Relaxed structures: Fd-3m La2Zr2O7(110) on F-43m CdTe(110)

1 cell of La2Zr2O7(110) on 3 of CdTe(110), with [1-10] along [1-1-2]; the film is strained by +4.8% and +4.8% in the plane and −2.8% along its normal. The learned potential PET-MAD placed the film on the substrate, for up to three pairs of terminations. DFT then relaxed up to 6 Å on each side of the interface, with the rest of the substrate held and the rest of the film rigid, and the same atoms of each slab alone.

The interface (30 Cd, 20 La, 70 O, 30 Te and 20 Zr atoms), relaxed in r2SCAN+rVV10:
170
Lattice="4.6152 6.5269 0 -9.2304 6.5269 0 0 0 56" pbc="T T F"
Te -4.618 5.041 7.187
Te -0.002 5.041 7.187
Te -4.618 11.568 7.187
Cd -2.311 3.733 7.993
Cd 2.304 3.733 7.993
Cd -2.311 10.26 7.993
Cd -4.616 6.459 9.607
Cd -0.001 6.459 9.607
Cd -4.616 12.986 9.607
Te -6.926 8.105 9.735
Te -2.31 8.105 9.735
Te 2.305 8.106 9.735
Cd -2.308 3.264 11.998
Cd 2.308 3.264 11.998
Te -4.615 4.895 11.998
Te 0 4.895 11.998
Cd -2.308 9.79 11.998
Te -4.615 11.422 11.998
Cd 0 0 14.305
Te -2.308 1.632 14.305
Cd -4.615 6.527 14.305
Cd 0 6.527 14.305
Te -6.923 8.159 14.305
Te -2.308 8.159 14.305
Cd -2.308 3.264 16.613
Cd 2.308 3.264 16.613
Te -4.615 4.895 16.613
Te 0 4.895 16.613
Cd -2.308 9.79 16.613
Te -4.615 11.422 16.613
Cd 0 0 18.921
Te -2.308 1.632 18.921
Cd -4.615 6.527 18.921
Cd 0 6.527 18.921
Te -6.923 8.159 18.921
Te -2.308 8.159 18.921
Cd -2.308 3.264 21.228
Cd 2.308 3.263 21.228
Te -4.615 4.895 21.228
Te 0 4.895 21.228
Cd -2.308 9.79 21.228
Te -4.615 11.422 21.228
Cd 0 0 23.536
Te -2.308 1.632 23.536
Cd -4.615 6.527 23.536
Cd 0 6.527 23.536
Te -6.923 8.159 23.536
Te -2.308 8.159 23.536
Cd -2.169 9.99 25.621
Te 0.012 4.75 25.708
Te -4.612 11.375 25.795
Cd -2.387 3.242 25.889
Te -4.551 5.098 26.026
Cd -6.908 9.66 25.96
Cd 0.189 0.427 27.555
Cd 0.18 6.599 27.728
Te -2.161 8.324 27.831
Te -2.203 1.648 28.178
Cd -4.668 7.021 28.267
Te -6.995 8.5 28.537
O -0.123 6.321 29.871
La -4.588 3.461 30.167
O -2.427 4.191 30.193
O -4.473 5.971 30.273
Zr -2.06 6.188 30.322
O -2.428 8.139 30.908
O -1.586 10.806 31.812
O 0.997 8.81 31.929
La -1.138 2.998 31.986
La 1.188 6.304 31.954
O 3.6 7.06 31.972
O 0.995 3.973 32.126
O -1.414 5.778 32.118
Zr -5.558 6.408 32.063
O -5.083 8.4 32.121
Zr -3.24 9.445 32.153
O -7.152 6.854 33.265
O -4.387 10.776 33.36
O -4.313 5.842 33.478
La -6.796 9.655 33.623
O -2.372 8.577 33.691
Zr -4.687 12.927 33.676
Zr -2.188 6.281 33.927
La 0.105 9.47 33.915
O -0.251 1.929 34.181
O -2.112 4.22 34.185
O 2.549 5.819 34.16
O -0.195 6.906 34.194
Zr -1.127 3.094 35.684
O 0.748 4.213 35.688
La -5.743 6.356 35.683
Zr 1.182 6.357 35.683
O -3.013 6.883 35.682
O 1.615 8.501 35.682
O -5.71 8.781 35.682
La -3.435 9.621 35.682
O -1.157 10.462 35.683
O -3.855 12.355 35.683
O -0.189 1.972 37.219
O -2.069 4.216 37.217
O 2.556 5.84 37.215
O -0.195 6.877 37.217
Zr -2.28 6.357 37.537
La -6.896 9.62 37.536
La 0.028 9.619 37.534
Zr -4.589 12.886 37.537
O -4.369 5.838 37.858
O -7.116 6.878 37.858
O -2.496 8.5 37.857
O -4.37 10.746 37.858
La -1.127 3.094 39.39
O 1.151 3.935 39.39
O -1.548 5.828 39.39
Zr -5.741 6.357 39.39
La 1.179 6.356 39.39
O 3.91 6.883 39.389
O -5.308 8.501 39.389
O 1.212 8.781 39.39
Zr -3.434 9.621 39.391
O -1.56 10.739 39.396
O -4.367 5.84 40.922
O -7.118 6.877 40.924
O -2.497 8.498 40.927
O -4.376 10.743 40.924
Zr -2.281 6.359 41.244
La -6.895 9.619 41.241
La 0.027 9.62 41.243
Zr -4.587 12.884 41.244
O -0.189 1.973 41.564
O -2.062 4.219 41.566
O 2.553 5.838 41.565
O -0.194 6.878 41.565
Zr -1.127 3.094 43.098
O 0.748 4.213 43.103
La -5.743 6.356 43.097
Zr 1.182 6.357 43.097
O -3.013 6.883 43.097
O 1.615 8.501 43.096
O -5.71 8.781 43.097
La -3.435 9.621 43.097
O -1.157 10.462 43.097
O -3.855 12.355 43.098
O -0.26 1.949 44.614
O -2.084 4.218 44.6
O 2.567 5.841 44.599
O -0.193 6.897 44.609
Zr -2.182 6.271 44.835
La 0.088 9.509 44.863
Zr 4.533 6.418 45.137
O -4.339 5.786 45.178
O -2.386 8.506 45.175
La -6.77 9.679 45.2
O -7.177 6.843 45.511
O -4.387 10.789 45.526
O -5.069 8.347 46.615
O 1.001 4.044 46.672
O -1.528 5.831 46.709
Zr -5.526 6.33 46.654
Zr -3.257 9.401 46.698
La -1.119 3.038 46.765
O 3.595 7.111 46.831
O 1.057 8.945 46.827
La 1.106 6.375 46.887
O -1.539 10.744 46.876
O -2.576 8.327 48.248
O -4.371 5.86 48.275
Zr -2.096 6.281 48.508
La -4.503 3.521 48.58
O -2.325 4.197 48.807
O -0.209 6.789 48.851

The strained slab of Fd-3m La2Zr2O7(110) alone (20 La, 70 O and 20 Zr atoms), relaxed in r2SCAN+rVV10:
110
Lattice="4.6152 6.5269 0 -9.2304 6.5269 0 0 0 32" pbc="T T F"
O -2.275 4.225 6.605
O -0.174 6.837 6.566
La -4.457 3.522 6.826
Zr -2.043 6.311 6.885
O -4.361 5.873 7.109
O -2.564 8.345 7.153
La 1.166 6.404 8.531
O -1.468 10.72 8.543
La -1.089 3.061 8.637
O 3.6 7.128 8.579
O 1.122 8.93 8.564
O 1.038 4.059 8.704
O -1.505 5.851 8.687
Zr -5.484 6.348 8.746
Zr -3.225 9.419 8.709
O -5.031 8.353 8.828
O -7.158 6.819 9.871
O -4.354 10.808 9.875
O -4.302 5.779 10.22
O -2.347 8.522 10.226
La -6.755 9.742 10.234
Zr -4.647 12.96 10.261
La 0.104 9.553 10.507
Zr -2.148 6.292 10.559
O -0.202 1.968 10.782
O -2.037 4.233 10.779
O 2.591 5.823 10.785
O -0.158 6.905 10.777
Zr -1.099 3.112 12.293
O 0.776 4.23 12.298
La -5.715 6.374 12.293
Zr 1.21 6.375 12.292
O -2.985 6.9 12.292
O 1.643 8.519 12.291
O -5.682 8.799 12.292
La -3.407 9.639 12.292
O -1.129 10.48 12.293
O -3.827 12.372 12.293
O -0.161 1.989 13.829
O -2.041 4.234 13.827
O 2.584 5.858 13.825
O -0.167 6.895 13.826
Zr -2.252 6.375 14.147
La -6.868 9.637 14.145
La 0.056 9.637 14.143
Zr -4.561 12.904 14.147
O -4.341 5.855 14.467
O -7.088 6.896 14.468
O -2.468 8.517 14.466
O -4.341 10.764 14.468
La -1.099 3.112 15.999
O 1.179 3.953 16
O -1.52 5.845 16
Zr -5.713 6.375 15.999
La 1.207 6.374 16
O 3.938 6.9 15.999
O -5.28 8.519 15.999
O 1.24 8.799 15.999
Zr -3.406 9.639 16
O -1.532 10.757 16.005
O -4.339 5.858 17.532
O -7.09 6.895 17.534
O -2.469 8.516 17.536
O -4.348 10.761 17.534
Zr -2.253 6.377 17.854
La -6.867 9.637 17.851
La 0.055 9.638 17.852
Zr -4.559 12.902 17.854
O -0.161 1.99 18.174
O -2.034 4.237 18.175
O 2.581 5.855 18.174
O -0.166 6.896 18.175
Zr -1.099 3.112 19.707
O 0.776 4.23 19.712
La -5.715 6.374 19.707
Zr 1.21 6.375 19.706
O -2.985 6.9 19.706
O 1.643 8.519 19.706
O -5.682 8.799 19.706
La -3.407 9.639 19.706
O -1.129 10.48 19.707
O -3.827 12.372 19.707
O -0.232 1.967 21.224
O -2.056 4.236 21.21
O 2.595 5.858 21.208
O -0.165 6.915 21.219
Zr -2.154 6.289 21.444
La 0.116 9.527 21.473
Zr -4.669 12.962 21.746
O -4.311 5.804 21.788
O -2.358 8.524 21.784
La -6.742 9.697 21.809
O -7.149 6.861 22.12
O -4.359 10.807 22.135
O -5.041 8.365 23.224
O 1.029 4.062 23.282
O -1.5 5.849 23.318
Zr -5.498 6.348 23.263
Zr -3.229 9.419 23.308
La -1.091 3.056 23.374
O 3.623 7.129 23.441
O 1.085 8.962 23.437
La 1.134 6.393 23.496
O -1.511 10.762 23.486
O -4.343 5.877 24.884
O -2.548 8.344 24.857
Zr -2.068 6.298 25.118
La -4.475 3.538 25.19
O -2.297 4.215 25.417
O -0.181 6.807 25.46
